Relaxed structures from a DFT study of these cases:
- (dimethylamino)trimethylsilane adsorbed on hydroxylated hexagonal La2O3(0001), with 10.0 OH per nm²
- the reaction O-H* + SiMe3(NMe2) → O-SiMe3* + HNMe2 (SiMe3(NMe2) = (dimethylamino)trimethylsilane) on hydroxylated hexagonal La2O3(0001), with 10.0 OH per nm²
- the reaction SiMe3(NMe2) → SiMe3* + NMe2* (with further changes of bonds; SiMe3(NMe2) = (dimethylamino)trimethylsilane) on hydroxylated hexagonal La2O3(0001), with 10.0 OH per nm²

They can include metastable forms and reference structures, such as a clean host or a free molecule. Learned potentials proposed many of the starting structures, and made any amorphous part.

A slab (C5H27La36NO60Si), relaxed in r2SCAN+rVV10 with the first 45 atoms held:
130
Lattice="11.7859 0 0 -5.893 10.2069 0 0 0 32.5" pbc="T T F"
O 1.963 1.134 6
O 5.892 1.134 6
O 9.82 1.134 6
O -0.001 4.536 6
O 3.927 4.536 6
O 7.856 4.536 6
O -1.966 7.938 6
O 1.963 7.938 6
O 5.892 7.938 6
La -0.001 2.267 6.603
La 3.928 2.267 6.603
La 7.856 2.267 6.603
La -1.965 5.67 6.603
La 1.963 5.67 6.603
La 5.892 5.67 6.603
La -3.93 9.072 6.603
La -0.001 9.072 6.603
La 3.928 9.072 6.603
O 3.926 0 8.106
O 7.855 0 8.106
O 11.784 0 8.106
O 1.962 3.402 8.106
O 5.891 3.402 8.106
O 9.82 3.402 8.106
O -0.002 6.805 8.106
O 3.926 6.805 8.106
O 7.855 6.805 8.106
La 1.96 1.131 9.585
La 5.888 1.131 9.585
La 9.817 1.131 9.585
La -0.005 4.533 9.585
La 3.924 4.533 9.585
La 7.853 4.533 9.585
La -1.969 7.936 9.585
La 1.96 7.936 9.585
La 5.888 7.936 9.585
O -0.004 2.265 10.241
O 3.924 2.265 10.241
O 7.853 2.265 10.241
O -1.968 5.668 10.241
O 1.96 5.668 10.241
O 5.889 5.668 10.241
O -3.933 9.07 10.241
O -0.004 9.07 10.241
O 3.924 9.07 10.241
O 5.879 1.046 12.011
O 1.891 1.162 12.043
O 9.892 1.18 12.047
O 5.882 7.94 11.96
O 3.975 4.566 12.108
O 7.778 4.568 12.08
O -1.913 7.879 12.12
O 1.943 7.903 12.133
O 0 4.564 12.256
La 3.909 2.212 12.679
La 7.85 2.218 12.685
La 5.89 5.788 12.739
La -3.96 9.072 12.74
La 0 9.07 12.66
La 3.986 9.112 12.743
La -0.001 2.256 12.794
La -2.072 5.632 12.754
La 2.047 5.641 12.753
O 5.851 2.759 14.221
O 2.499 3.17 14.337
O 9.175 3.252 14.342
O -4.055 7.125 14.264
O 4.049 7.294 14.316
O 6.045 9.864 14.265
O 3.633 0.119 14.416
O 8.148 0.235 14.401
H 5.873 3.637 14.681
O 0.047 8.657 14.993
O -1.673 5.845 15.128
O 1.742 5.788 15.146
O 5.836 5.177 15.244
O -0.099 2.37 15.329
La 1.917 1.273 15.694
La 5.907 7.828 15.74
La 5.898 0.759 15.771
La 8.054 4.71 15.825
La 9.638 1.416 15.853
La 3.683 4.554 15.88
La -2.007 8.005 15.911
La 2.115 7.986 15.879
La -0.003 4.632 16.176
O 4.15 2.217 16.729
O 7.408 2.48 16.741
O 4.352 9.447 16.813
O -4.081 9.421 16.932
O 3.887 6.605 17.218
O 7.903 6.677 17.234
O 0.044 6.874 17.296
O 1.837 3.54 17.408
O -1.902 3.609 17.392
O 1.678 9.883 17.41
H 3.808 9.396 17.609
O -1.127 9.629 17.58
H 4.054 2.214 17.686
H 7.519 2.196 17.655
H -4.068 8.898 17.739
H -1.9 10.068 17.948
H 0.943 9.736 18.023
H -0.046 7.423 18.081
H 3.882 6.747 18.167
H 7.901 6.653 18.21
H 9.629 3.6 18.317
H 1.932 3.437 18.358
H 5.891 5.134 18.377
H 5.451 8.185 19.181
C 5.827 4.851 19.432
H -1.948 5.793 19.548
H 6.426 3.95 19.584
H 4.787 4.586 19.646
H -2.405 8.193 19.617
H 8.608 4.659 20.129
N -3.774 6.675 20.115
H -3.992 8.767 20.149
C 5.311 7.786 20.19
C -2.751 5.653 20.283
H 4.251 7.535 20.303
C -3.227 8.007 20.321
Si 6.362 6.277 20.521
H 5.518 8.592 20.898
H -2.302 5.673 21.288
H -2.83 8.148 21.337
C 6.189 5.774 22.318
H 6.803 4.898 22.545
H 5.155 5.52 22.564
H 6.5 6.579 22.988

A slab (C5H27La36NO60Si), relaxed in r2SCAN+rVV10 with the first 45 atoms held:
130
Lattice="11.7859 0 0 -5.893 10.2069 0 0 0 32.5" pbc="T T F"
O 1.963 1.134 6
O 5.892 1.134 6
O 9.82 1.134 6
O -0.001 4.536 6
O 3.927 4.536 6
O 7.856 4.536 6
O -1.966 7.938 6
O 1.963 7.938 6
O 5.892 7.938 6
La -0.001 2.267 6.603
La 3.928 2.267 6.603
La 7.856 2.267 6.603
La -1.965 5.67 6.603
La 1.963 5.67 6.603
La 5.892 5.67 6.603
La -3.93 9.072 6.603
La -0.001 9.072 6.603
La 3.928 9.072 6.603
O 3.926 0 8.106
O 7.855 0 8.106
O 11.784 0 8.106
O 1.962 3.402 8.106
O 5.891 3.402 8.106
O 9.82 3.402 8.106
O -0.002 6.805 8.106
O 3.926 6.805 8.106
O 7.855 6.805 8.106
La 1.96 1.131 9.585
La 5.888 1.131 9.585
La 9.817 1.131 9.585
La -0.005 4.533 9.585
La 3.924 4.533 9.585
La 7.853 4.533 9.585
La -1.969 7.936 9.585
La 1.96 7.936 9.585
La 5.888 7.936 9.585
O -0.004 2.265 10.241
O 3.924 2.265 10.241
O 7.853 2.265 10.241
O -1.968 5.668 10.241
O 1.96 5.668 10.241
O 5.889 5.668 10.241
O -3.933 9.07 10.241
O -0.004 9.07 10.241
O 3.924 9.07 10.241
O 5.881 1.044 12.01
O 1.893 1.162 12.04
O 9.891 1.179 12.05
O 5.881 7.94 11.96
O 3.977 4.567 12.106
O 7.782 4.573 12.081
O -1.916 7.88 12.121
O 1.942 7.902 12.135
O -0.006 4.562 12.255
La 3.912 2.212 12.674
La 7.85 2.221 12.684
La 2.042 5.638 12.747
La 5.889 5.788 12.739
La -3.965 9.077 12.744
La 0 9.068 12.659
La 3.988 9.111 12.749
La 0.002 2.251 12.796
La -2.07 5.634 12.759
O 5.851 2.764 14.214
O 2.497 3.176 14.319
O -4.053 7.154 14.286
O 4.047 7.274 14.319
O 6.026 9.873 14.251
O 3.629 0.128 14.426
O 8.133 0.246 14.397
O 9.168 3.257 14.351
H 5.882 3.639 14.677
O 0.035 8.661 14.995
O 1.727 5.79 15.134
O -1.684 5.854 15.14
O 5.85 5.184 15.231
O -0.096 2.373 15.334
La 1.929 1.296 15.701
La 5.906 0.762 15.759
La 9.639 1.424 15.843
La 3.687 4.573 15.848
La 8.058 4.715 15.843
La 5.905 7.825 15.753
La -2.022 8.02 15.921
La 2.102 7.977 15.878
La -0.008 4.641 16.187
O 4.174 2.248 16.718
O 7.408 2.48 16.746
O 4.301 9.419 16.78
O -4.105 9.405 16.913
O 3.885 6.574 17.238
O 7.898 6.626 17.284
O 0.075 6.883 17.289
O 1.83 3.539 17.386
O -1.905 3.61 17.392
O 1.693 9.887 17.421
H 3.703 9.427 17.542
O -1.107 9.632 17.579
H 4.174 2.24 17.68
H 7.53 2.18 17.654
H -4.179 9.167 17.853
H 0.946 9.735 18.018
H -1.854 10.047 18.018
H -0.041 7.409 18.086
H 3.839 6.713 18.187
H -3.852 6.994 18.169
H -0.218 0.613 18.273
H 2.053 3.432 18.313
H 9.596 3.582 18.309
H 2.81 1.299 18.863
H -0.162 2.121 19.199
H 5.215 8.583 19.177
C -0.266 1.035 19.283
H 6.134 7.086 19.329
H 10.524 0.82 19.68
C 5.941 8.057 19.8
C 2.699 1.204 19.946
N -4.608 8.829 19.888
H -3.395 7.119 20.131
Si 1.099 0.315 20.326
H 3.591 0.71 20.337
H 2.671 2.214 20.367
C -3.575 8.09 20.607
H -2.632 8.638 20.593
H 5.487 7.86 20.785
H -3.847 7.886 21.654
C 0.714 0.493 22.15
H 0.537 1.54 22.409
H 5.709 10.139 22.425
H 1.534 0.135 22.776

A slab (C5H27La36NO60Si), relaxed in r2SCAN+rVV10 with the first 45 atoms held:
130
Lattice="11.7859 0 0 -5.893 10.2069 0 0 0 32.5" pbc="T T F"
O 1.963 1.134 6
O 5.892 1.134 6
O 9.82 1.134 6
O -0.001 4.536 6
O 3.927 4.536 6
O 7.856 4.536 6
O -1.966 7.938 6
O 1.963 7.938 6
O 5.892 7.938 6
La -0.001 2.267 6.603
La 3.928 2.267 6.603
La 7.856 2.267 6.603
La -1.965 5.67 6.603
La 1.963 5.67 6.603
La 5.892 5.67 6.603
La -3.93 9.072 6.603
La -0.001 9.072 6.603
La 3.928 9.072 6.603
O 3.926 0 8.106
O 7.855 0 8.106
O 11.784 0 8.106
O 1.962 3.402 8.106
O 5.891 3.402 8.106
O 9.82 3.402 8.106
O -0.002 6.805 8.106
O 3.926 6.805 8.106
O 7.855 6.805 8.106
La 1.96 1.131 9.585
La 5.888 1.131 9.585
La 9.817 1.131 9.585
La -0.005 4.533 9.585
La 3.924 4.533 9.585
La 7.853 4.533 9.585
La -1.969 7.936 9.585
La 1.96 7.936 9.585
La 5.888 7.936 9.585
O -0.004 2.265 10.241
O 3.924 2.265 10.241
O 7.853 2.265 10.241
O -1.968 5.668 10.241
O 1.96 5.668 10.241
O 5.889 5.668 10.241
O -3.933 9.07 10.241
O -0.004 9.07 10.241
O 3.924 9.07 10.241
O 5.883 1.046 12.011
O 1.89 1.16 12.039
O 9.888 1.179 12.047
O 5.889 7.934 11.965
O 3.981 4.571 12.102
O 7.786 4.578 12.084
O -1.924 7.881 12.127
O 1.937 7.899 12.132
O -0.009 4.564 12.243
La 3.91 2.212 12.674
La 7.851 2.223 12.681
La 2.041 5.635 12.748
La 5.887 5.784 12.738
La -0.001 9.069 12.657
La 3.985 9.108 12.744
La 0.001 2.255 12.792
La -2.063 5.631 12.763
La -3.969 9.083 12.751
O 5.856 2.779 14.207
O 5.974 9.874 14.244
O 2.495 3.196 14.302
O 9.178 3.256 14.338
O -4.039 7.183 14.33
O 4.05 7.251 14.31
O 3.625 0.154 14.413
O 8.143 0.215 14.389
H 5.888 3.648 14.681
O 0.013 8.662 14.991
O 1.708 5.805 15.129
O -1.686 5.838 15.155
O -0.075 2.387 15.324
O 5.869 5.192 15.251
La 1.949 1.325 15.716
La 5.889 7.833 15.749
La 5.891 0.767 15.753
La 9.672 1.399 15.811
La 3.687 4.6 15.829
La 8.07 4.694 15.85
La -2.028 8.013 15.919
La 2.089 8 15.871
La 0.001 4.639 16.208
O 4.181 2.276 16.684
O 7.453 2.432 16.716
O 4.317 9.439 16.81
O -4.112 9.41 16.881
O 3.844 6.606 17.217
O 7.908 6.657 17.331
O 0.093 6.89 17.302
O 1.848 3.506 17.366
O -1.901 3.599 17.398
O 1.638 9.876 17.416
H 7.578 2.075 17.603
H 4.011 2.356 17.628
H 3.781 9.395 17.612
O -1.159 9.671 17.558
H -4.116 8.965 17.733
H 0.885 9.713 18.003
H -1.902 10.111 17.979
H -0.03 7.381 18.121
H 2.234 3.559 18.246
H 5.974 3.607 18.226
H 3.726 6.722 18.162
H 9.636 3.519 18.322
H 7.976 6.578 18.287
H 5.734 5.305 18.639
C 5.766 4.296 19.052
H 1.819 5.782 19.199
H 4.814 1.893 19.323
N 4.491 3.951 19.673
H 4.77 7.2 19.707
H 6.617 4.235 19.754
C 4.479 2.564 20.123
H 1.366 4.436 20.239
C 1.926 5.376 20.209
H 3.472 2.259 20.418
Si 3.704 5.121 20.72
C 4.651 6.737 20.689
H 1.432 6.064 20.901
H 5.148 2.383 20.979
H 5.655 6.594 21.098
H 4.138 7.462 21.327
C 3.716 4.508 22.491
H 3.138 3.59 22.618
H 4.731 4.312 22.845
H 3.277 5.262 23.15

A slab (C5H27La36NO60Si), relaxed in r2SCAN+rVV10 with the first 45 atoms held:
130
Lattice="11.7859 0 0 -5.893 10.2069 0 0 0 32.5" pbc="T T F"
O 1.963 1.134 6
O 5.892 1.134 6
O 9.82 1.134 6
O -0.001 4.536 6
O 3.927 4.536 6
O 7.856 4.536 6
O -1.966 7.938 6
O 1.963 7.938 6
O 5.892 7.938 6
La -0.001 2.267 6.603
La 3.928 2.267 6.603
La 7.856 2.267 6.603
La -1.965 5.67 6.603
La 1.963 5.67 6.603
La 5.892 5.67 6.603
La -3.93 9.072 6.603
La -0.001 9.072 6.603
La 3.928 9.072 6.603
O 3.926 0 8.106
O 7.855 0 8.106
O 11.784 0 8.106
O 1.962 3.402 8.106
O 5.891 3.402 8.106
O 9.82 3.402 8.106
O -0.002 6.805 8.106
O 3.926 6.805 8.106
O 7.855 6.805 8.106
La 1.96 1.131 9.585
La 5.888 1.131 9.585
La 9.817 1.131 9.585
La -0.005 4.533 9.585
La 3.924 4.533 9.585
La 7.853 4.533 9.585
La -1.969 7.936 9.585
La 1.96 7.936 9.585
La 5.888 7.936 9.585
O -0.004 2.265 10.241
O 3.924 2.265 10.241
O 7.853 2.265 10.241
O -1.968 5.668 10.241
O 1.96 5.668 10.241
O 5.889 5.668 10.241
O -3.933 9.07 10.241
O -0.004 9.07 10.241
O 3.924 9.07 10.241
O 5.88 1.049 12.008
O 1.89 1.155 12.038
O 9.89 1.182 12.049
O 5.888 7.934 11.962
O 3.975 4.571 12.11
O 7.783 4.576 12.079
O -1.916 7.88 12.131
O 1.941 7.904 12.129
O -0.005 4.562 12.248
La 3.906 2.209 12.674
La 7.848 2.222 12.683
La 2.04 5.644 12.748
La 5.888 5.782 12.738
La -3.965 9.076 12.748
La 0.003 9.074 12.659
La 3.987 9.111 12.746
La 0.004 2.252 12.796
La -2.065 5.629 12.759
O 5.842 2.781 14.208
O 6.007 9.859 14.245
O 2.485 3.174 14.311
O 9.159 3.261 14.349
O -4.038 7.151 14.312
O 4.047 7.268 14.308
O 3.636 0.15 14.417
O 8.138 0.24 14.391
H 5.886 3.65 14.681
O 0.035 8.663 14.989
O -1.667 5.832 15.143
O 1.726 5.795 15.138
O -0.1 2.367 15.326
O 5.858 5.189 15.253
La 1.931 1.302 15.717
La 5.889 7.832 15.74
La 5.876 0.779 15.765
La 9.634 1.416 15.836
La 3.682 4.57 15.83
La 8.064 4.714 15.844
La -2.007 8.004 15.9
La 2.095 7.992 15.889
La 0.006 4.626 16.199
O 4.153 2.254 16.741
O 7.408 2.479 16.737
O 4.312 9.441 16.79
O -4.096 9.412 16.904
O 3.887 6.598 17.212
O -3.857 6.694 17.318
O 0.095 6.885 17.289
O 1.819 3.517 17.371
O -1.914 3.616 17.401
O 1.639 9.898 17.415
O -1.175 9.642 17.546
H 7.532 2.151 17.635
H 3.804 9.392 17.609
H 4.169 2.356 17.708
H -4.071 8.851 17.686
H -1.979 10.068 17.859
H 0.903 9.712 18.015
H -0.034 7.348 18.122
H 2.266 3.262 18.181
H 3.887 6.723 18.164
H 9.66 3.559 18.336
H 7.92 6.523 18.264
H 5.73 4.928 18.413
H 2.466 5.226 19.197
H 5.268 0.877 19.272
H 6.263 2.313 19.526
C 5.846 5.014 19.497
H 2.841 1.021 19.588
H 5.906 6.081 19.729
N 4.199 2.617 19.815
H 6.803 4.566 19.775
C 5.392 1.769 19.894
H 2.131 2.51 20.222
C 2.847 5.222 20.221
C 3.02 1.876 20.251
Si 4.422 4.243 20.436
H 3.029 6.261 20.515
H 5.6 1.44 20.924
H 2.051 4.851 20.871
H 3.122 1.479 21.273
C 4.856 4.21 22.26
H 5.778 3.655 22.447
H 4.999 5.223 22.646
H 4.062 3.745 22.85

A slab (C5H27La36NO60Si), relaxed in r2SCAN+rVV10 with the first 45 atoms held:
130
Lattice="11.7859 0 0 -5.893 10.2069 0 0 0 32.5" pbc="T T F"
O 1.963 1.134 6
O 5.892 1.134 6
O 9.82 1.134 6
O -0.001 4.536 6
O 3.927 4.536 6
O 7.856 4.536 6
O -1.966 7.938 6
O 1.963 7.938 6
O 5.892 7.938 6
La -0.001 2.267 6.603
La 3.928 2.267 6.603
La 7.856 2.267 6.603
La -1.965 5.67 6.603
La 1.963 5.67 6.603
La 5.892 5.67 6.603
La -3.93 9.072 6.603
La -0.001 9.072 6.603
La 3.928 9.072 6.603
O 3.926 0 8.106
O 7.855 0 8.106
O 11.784 0 8.106
O 1.962 3.402 8.106
O 5.891 3.402 8.106
O 9.82 3.402 8.106
O -0.002 6.805 8.106
O 3.926 6.805 8.106
O 7.855 6.805 8.106
La 1.96 1.131 9.585
La 5.888 1.131 9.585
La 9.817 1.131 9.585
La -0.005 4.533 9.585
La 3.924 4.533 9.585
La 7.853 4.533 9.585
La -1.969 7.936 9.585
La 1.96 7.936 9.585
La 5.888 7.936 9.585
O -0.004 2.265 10.241
O 3.924 2.265 10.241
O 7.853 2.265 10.241
O -1.968 5.668 10.241
O 1.96 5.668 10.241
O 5.889 5.668 10.241
O -3.933 9.07 10.241
O -0.004 9.07 10.241
O 3.924 9.07 10.241
O 5.881 1.048 12.009
O 1.89 1.158 12.046
O 9.888 1.184 12.045
O 5.888 7.936 11.961
O 3.977 4.566 12.1
O 7.779 4.577 12.082
O -1.922 7.879 12.126
O 1.939 7.899 12.134
O 0.004 4.565 12.255
La 3.911 2.211 12.678
La 7.847 2.224 12.683
La 5.883 5.785 12.742
La -3.967 9.074 12.749
La -0.001 9.07 12.657
La 3.985 9.113 12.743
La -0.003 2.253 12.79
La -2.063 5.628 12.754
La 2.054 5.641 12.76
O 5.848 2.77 14.218
O 2.534 3.172 14.347
O 9.174 3.267 14.337
O -4.052 7.146 14.316
O 4.051 7.282 14.302
O 6 9.861 14.252
O 3.634 0.13 14.417
O 8.141 0.244 14.385
H 5.877 3.647 14.68
O 0.038 8.657 14.984
O -1.671 5.845 15.131
O 1.75 5.775 15.153
O -0.088 2.376 15.309
O 5.845 5.18 15.251
La 1.936 1.295 15.71
La 5.882 7.836 15.746
La 5.892 0.766 15.759
La 9.65 1.416 15.822
La 8.062 4.722 15.826
La 3.694 4.548 15.905
La -2.01 8.013 15.906
La 2.101 7.981 15.878
La -0.001 4.632 16.185
O 7.423 2.469 16.709
O 4.154 2.205 16.779
O 4.313 9.452 16.81
O -4.101 9.401 16.895
O 3.883 6.624 17.219
O -3.841 6.668 17.328
O 0.075 6.88 17.279
O 1.81 3.51 17.374
O -1.915 3.608 17.393
O 1.634 9.852 17.412
H 7.567 2.232 17.632
H 3.765 9.415 17.605
O -1.125 9.623 17.563
H 4.093 2.142 17.744
H -4.075 8.897 17.713
H 0.851 9.643 17.945
H -1.848 10.107 17.971
H 5.803 3.823 18.095
H -0.041 7.367 18.1
H 3.92 6.845 18.153
H 2.104 3.293 18.26
H 9.667 3.561 18.33
H -3.763 6.564 18.28
H 4.619 4.803 18.98
C 5.561 4.254 19.072
H 6.894 1.13 19.307
H 6.332 4.991 19.314
H 1.883 2.244 20.044
H 3.033 0.138 20.092
H 4.793 0.072 20.148
N 3.978 2.013 20.097
C 6.917 1.745 20.211
H 7.845 2.326 20.194
H 2.793 3.758 20.207
Si 5.467 2.906 20.36
C 3.925 0.616 20.515
C 2.763 2.707 20.506
H 6.984 1.067 21.065
H 3.864 0.504 21.61
H 2.607 2.677 21.596
C 5.478 3.68 22.068
H 4.684 4.42 22.189
H 6.428 4.187 22.257
H 5.349 2.925 22.849

A slab (C5H27La36NO60Si), relaxed in r2SCAN+rVV10 with the first 45 atoms held:
130
Lattice="11.7859 0 0 -5.893 10.2069 0 0 0 32.5" pbc="T T F"
O 1.963 1.134 6
O 5.892 1.134 6
O 9.82 1.134 6
O -0.001 4.536 6
O 3.927 4.536 6
O 7.856 4.536 6
O -1.966 7.938 6
O 1.963 7.938 6
O 5.892 7.938 6
La -0.001 2.267 6.603
La 3.928 2.267 6.603
La 7.856 2.267 6.603
La -1.965 5.67 6.603
La 1.963 5.67 6.603
La 5.892 5.67 6.603
La -3.93 9.072 6.603
La -0.001 9.072 6.603
La 3.928 9.072 6.603
O 3.926 0 8.106
O 7.855 0 8.106
O 11.784 0 8.106
O 1.962 3.402 8.106
O 5.891 3.402 8.106
O 9.82 3.402 8.106
O -0.002 6.805 8.106
O 3.926 6.805 8.106
O 7.855 6.805 8.106
La 1.96 1.131 9.585
La 5.888 1.131 9.585
La 9.817 1.131 9.585
La -0.005 4.533 9.585
La 3.924 4.533 9.585
La 7.853 4.533 9.585
La -1.969 7.936 9.585
La 1.96 7.936 9.585
La 5.888 7.936 9.585
O -0.004 2.265 10.241
O 3.924 2.265 10.241
O 7.853 2.265 10.241
O -1.968 5.668 10.241
O 1.96 5.668 10.241
O 5.889 5.668 10.241
O -3.933 9.07 10.241
O -0.004 9.07 10.241
O 3.924 9.07 10.241
O 5.88 1.045 12.011
O 1.892 1.162 12.043
O 9.89 1.18 12.046
O 5.882 7.939 11.96
O 3.974 4.566 12.107
O 7.778 4.569 12.08
O -1.915 7.879 12.12
O 1.943 7.902 12.132
O -0.001 4.564 12.258
La 3.91 2.211 12.678
La 7.85 2.22 12.684
La 5.889 5.788 12.739
La -3.961 9.073 12.74
La 0.001 9.069 12.66
La 3.986 9.112 12.742
La -0.001 2.255 12.794
La -2.072 5.631 12.755
La 2.047 5.641 12.754
O 5.852 2.76 14.221
O 2.504 3.172 14.339
O 9.175 3.256 14.339
O -4.056 7.13 14.265
O 4.048 7.289 14.315
O 6.034 9.868 14.259
O 3.632 0.122 14.416
O 8.148 0.232 14.401
H 5.874 3.636 14.683
O 0.044 8.655 14.993
O -1.676 5.846 15.129
O 1.74 5.79 15.147
O 5.839 5.178 15.247
O -0.095 2.372 15.325
La 1.922 1.278 15.697
La 5.903 7.83 15.739
La 5.898 0.76 15.768
La 9.644 1.414 15.845
La 8.056 4.709 15.827
La 3.683 4.557 15.879
La -2.011 8.006 15.908
La 2.113 7.988 15.881
La -0.003 4.634 16.175
O 4.157 2.225 16.729
O 7.414 2.475 16.738
O 4.347 9.448 16.814
O -4.089 9.424 16.928
O 3.886 6.61 17.218
O 7.901 6.687 17.233
O 0.04 6.87 17.301
O 1.837 3.536 17.405
O -1.9 3.604 17.389
O 1.669 9.883 17.414
H 7.525 2.173 17.647
H 3.805 9.398 17.612
O -1.133 9.634 17.576
H 4.072 2.217 17.687
H -4.07 8.88 17.721
H 0.929 9.732 18.019
H -1.905 10.067 17.952
H -0.051 7.41 18.092
H 7.892 6.635 18.208
H 3.887 6.753 18.167
H 9.623 3.575 18.311
H 5.887 5.111 18.331
H 1.939 3.427 18.353
H 5.44 8.149 19.212
C 5.814 4.807 19.379
H 6.407 3.9 19.517
H -1.972 5.739 19.506
H 4.77 4.544 19.579
H -2.423 8.14 19.622
H 8.601 4.603 20.118
N -3.787 6.616 20.11
H -4.013 8.707 20.148
C 5.299 7.723 20.21
C -2.757 5.599 20.259
H 4.24 7.47 20.315
C -3.247 7.951 20.322
Si 6.349 6.206 20.503
H 5.506 8.51 20.939
H -2.287 5.625 21.253
H -2.855 8.09 21.341
C 6.174 5.656 22.285
H 6.792 4.779 22.492
H 5.14 5.39 22.52
H 6.478 6.445 22.978

A slab (C3H20La36O60Si), relaxed in r2SCAN+rVV10 with the first 45 atoms held:
120
Lattice="11.7859 0 0 -5.893 10.2069 0 0 0 32.5" pbc="T T F"
O 1.963 1.134 6
O 5.892 1.134 6
O 9.82 1.134 6
O -0.001 4.536 6
O 3.927 4.536 6
O 7.856 4.536 6
O -1.966 7.938 6
O 1.963 7.938 6
O 5.892 7.938 6
La -0.001 2.267 6.603
La 3.928 2.267 6.603
La 7.856 2.267 6.603
La -1.965 5.67 6.603
La 1.963 5.67 6.603
La 5.892 5.67 6.603
La -3.93 9.072 6.603
La -0.001 9.072 6.603
La 3.928 9.072 6.603
O 3.926 0 8.106
O 7.855 0 8.106
O 11.784 0 8.106
O 1.962 3.402 8.106
O 5.891 3.402 8.106
O 9.82 3.402 8.106
O -0.002 6.805 8.106
O 3.926 6.805 8.106
O 7.855 6.805 8.106
La 1.96 1.131 9.585
La 5.888 1.131 9.585
La 9.817 1.131 9.585
La -0.005 4.533 9.585
La 3.924 4.533 9.585
La 7.853 4.533 9.585
La -1.969 7.936 9.585
La 1.96 7.936 9.585
La 5.888 7.936 9.585
O -0.004 2.265 10.241
O 3.924 2.265 10.241
O 7.853 2.265 10.241
O -1.968 5.668 10.241
O 1.96 5.668 10.241
O 5.889 5.668 10.241
O -3.933 9.07 10.241
O -0.004 9.07 10.241
O 3.924 9.07 10.241
O 5.879 1.052 12.014
O 1.89 1.154 12.036
O 9.894 1.182 12.045
O 5.882 7.933 11.963
O 3.968 4.57 12.11
O 7.778 4.57 12.079
O -1.908 7.878 12.113
O 1.946 7.912 12.127
O -0.003 4.558 12.27
La 3.9 2.214 12.679
La 7.855 2.222 12.689
La -2.071 5.636 12.748
La 2.04 5.649 12.748
La 5.887 5.779 12.735
La -3.954 9.064 12.741
La 0 9.076 12.66
La 3.989 9.117 12.746
La 0.004 2.245 12.803
O 5.843 2.793 14.202
O 6.078 9.86 14.245
O 2.444 3.168 14.32
O -4.048 7.104 14.288
O 4.042 7.314 14.327
O 3.636 0.13 14.394
O 8.147 0.265 14.397
O 9.176 3.266 14.358
H 5.866 3.663 14.679
O 0.055 8.679 14.995
O 1.744 5.807 15.132
O -1.656 5.864 15.111
O 5.823 5.195 15.244
O -0.12 2.325 15.368
La 1.901 1.237 15.677
La 5.903 7.815 15.738
La 5.883 0.792 15.755
La 8.054 4.744 15.806
La 9.586 1.43 15.896
La 3.663 4.564 15.87
La -1.966 8.012 15.941
La 2.113 8.002 15.902
La -0.003 4.611 16.11
O 4.094 2.231 16.681
O 7.359 2.545 16.745
O 4.36 9.447 16.772
O -4.068 9.361 16.884
O 3.888 6.601 17.24
O -3.838 6.66 17.336
O 0.061 6.88 17.252
O -1.908 3.648 17.39
O 1.687 9.952 17.37
O 1.846 3.639 17.465
H 4.061 2.237 17.643
H 3.92 9.368 17.626
O -1.124 9.696 17.555
H 7.46 2.284 17.667
H -4.067 8.83 17.687
H 0.969 9.807 18.003
H -1.886 10.101 17.978
H -0.007 7.23 18.145
H 3.895 6.69 18.196
H 9.634 3.658 18.319
H 8.017 6.519 18.284
H 1.277 0.889 18.845
H -0.211 1.831 18.941
Si 1.745 3.342 19.057
C 0.804 1.744 19.342
H 4.118 3.986 19.538
H -0.14 4.902 19.512
H 3.95 2.226 19.623
C 3.45 3.175 19.846
H 1.406 5.675 19.838
C 0.854 4.736 19.938
H 0.723 1.498 20.404
H 3.368 3.224 20.936
H 0.731 4.529 21.005
